Relaxed structures from a DFT study of one impact of a neutral 5 eV F atom on fluorinated monoclinic HfO2(-111), with 18.3 F per nm²; incident along the normal, on a line that passes 1.14 Å from F 1.0 Å above the top and 1.30 Å from Hf 0.5 Å below the top

They can include metastable forms, forms that only their symmetry keeps from distorting, and reference structures, such as a clean host or a free molecule. Many lattices were held, and may come from another functional. Learned potentials proposed many of the starting structures, and made any amorphous part.

A slab after an impact (49 F, 36 Hf and 48 O atoms, net moment 1 μB), relaxed in r2SCAN with the first 45 atoms held:
133
Lattice="11.8704 0 0 -4.9449 11.0328 0 0 0 24.8" pbc="T T F"
F 9.338 1.95 2.002
F 3.736 5.632 2
F -1.868 9.308 2
F 6.496 1.331 2.55
F 0.893 5.012 2.549
F 7.156 8.689 2.55
F 2.478 2.905 2.79
F 8.741 6.584 2.793
F 3.136 10.257 2.793
F -0.059 2.375 2.91
F 6.208 6.051 2.912
F 0.603 9.726 2.913
F 7.902 3.656 3.112
F 2.297 7.333 3.113
F -3.308 11.009 3.113
F 10.588 0.273 3.436
F 4.982 3.952 3.436
F -0.624 7.63 3.437
O 4.238 0.622 3.831
Hf 9.644 2.478 3.787
O -1.368 4.301 3.831
Hf 4.039 6.155 3.787
O 4.898 7.978 3.832
Hf -1.566 9.832 3.787
Hf 6.326 0.195 4.047
Hf 0.721 3.875 4.045
Hf 6.986 7.552 4.046
Hf 3.796 2.488 4.232
Hf -1.809 6.166 4.234
Hf 4.457 9.844 4.234
F 8.348 0.873 4.5
F 2.743 4.551 4.499
F -2.862 8.229 4.502
Hf 0.484 0.349 4.714
Hf 6.749 4.027 4.713
Hf 1.144 7.705 4.713
F 1.806 2.053 4.871
O 5.873 2.157 4.941
F 8.072 5.729 4.874
O 0.267 5.835 4.941
F 2.467 9.407 4.875
O 6.533 9.512 4.942
O -0.677 2.062 5.205
O 5.588 5.74 5.205
O -0.017 9.419 5.206
O 8.509 3.246 5.447
O 2.894 6.906 5.453
O -2.708 10.584 5.454
O 3.815 2.899 6.174
O -1.803 6.574 6.175
O 4.461 10.252 6.2
O 6.616 0.2 6.515
O 0.967 3.867 6.47
O 7.251 7.552 6.491
O 0.215 0.258 6.818
O 6.481 3.914 6.812
O 0.861 7.6 6.819
Hf 5.501 1.96 7.092
Hf -0.107 5.658 7.099
Hf 6.144 9.341 7.132
O 4.226 0.409 7.308
Hf -0.29 2.293 7.297
O -1.401 4.09 7.317
Hf 5.974 5.985 7.308
O 4.876 7.773 7.306
Hf 0.384 9.653 7.324
O 9.621 1.683 7.437
Hf 8.522 3.442 7.465
O 4.029 5.352 7.506
Hf 2.92 7.14 7.512
O -1.574 9.02 7.513
Hf -2.672 10.801 7.506
Hf 2.738 3.818 7.71
Hf -2.874 7.487 7.723
Hf 8.368 0.115 7.791
O 1.816 1.846 7.967
O 8.024 5.506 8.007
O 2.426 9.174 8.012
O 1.627 5.565 8.299
O -3.967 9.281 8.315
O 7.259 1.912 8.359
O 4.456 2.898 8.648
O -1.205 6.507 8.662
O 5.107 10.276 8.728
O -0.204 2.486 9.354
O 5.977 6.165 9.373
O 0.365 9.804 9.385
O 9.206 3.982 9.535
O 2.65 -0.001 9.624
O 3.306 7.324 9.596
O -3.28 7.323 9.838
O 2.397 3.651 9.863
F 6.523 3.697 9.95
F 0.792 7.322 9.945
O 2.896 10.862 9.911
Hf 1.568 1.741 10.047
F 0.171 0.082 10.088
Hf 7.74 5.487 10.142
Hf 2.126 8.992 10.147
O 9.34 1.64 10.184
F 5.437 1.15 10.253
F 6.186 8.483 10.261
F -0.131 4.824 10.429
Hf 4.464 3.326 10.577
Hf -1.205 6.897 10.624
Hf 7.396 1.761 10.735
Hf 5.041 10.806 10.701
Hf 1.894 5.566 10.824
Hf -3.743 9.226 10.847
O 4.006 5.173 11.035
O -1.618 8.767 11.032
Hf -1.297 3.06 11.131
Hf 4.849 7.014 11.053
Hf -0.772 10.581 11.06
F 3.296 1.844 11.369
F 3.977 9.162 11.358
F -2.517 5.687 11.548
F 8.37 3.387 11.622
F 0.661 2.419 11.701
F 6.58 5.816 11.739
F 0.997 9.457 11.746
F 2.611 7.218 11.828
F 5.817 2.754 11.989
F 0.164 6.534 12.034
F 6.432 9.998 12.004
F -2.85 10.697 11.972
F 10.502 1.233 12.146
F 7.801 0.716 12.287
F 8.033 8.043 12.316
F 1.864 4.559 12.405
F 4.614 0.21 12.783
F -1.183 3.912 12.814
F 5.031 7.384 12.897
